Relaxed surfaces of ThSi2Zn (P-3m1)

Miller indices refer to the conventional cell with roughly a = 4.1 Å, c = 11.1 Å. A slab's termination, or an adsorbate's site, needn't be the most stable one. Unless it was free, the lattice is the bulk crystal's, which may come from another functional.

A (0001) slab (4 Si, 2 Th and 2 Zn atoms), relaxed in r2SCAN:
8
Lattice="4.1446 0 0 -2.0723 3.5893 0 0 0 24.6503" pbc="T T F"
Zn 0 2.393 8.085
Si 2.072 1.196 8.363
Th 0 0 10.258
Si 0 2.393 12.261
Si 2.072 1.196 12.389
Th 0 0 14.392
Si 0 2.393 16.287
Zn 2.072 1.196 16.566
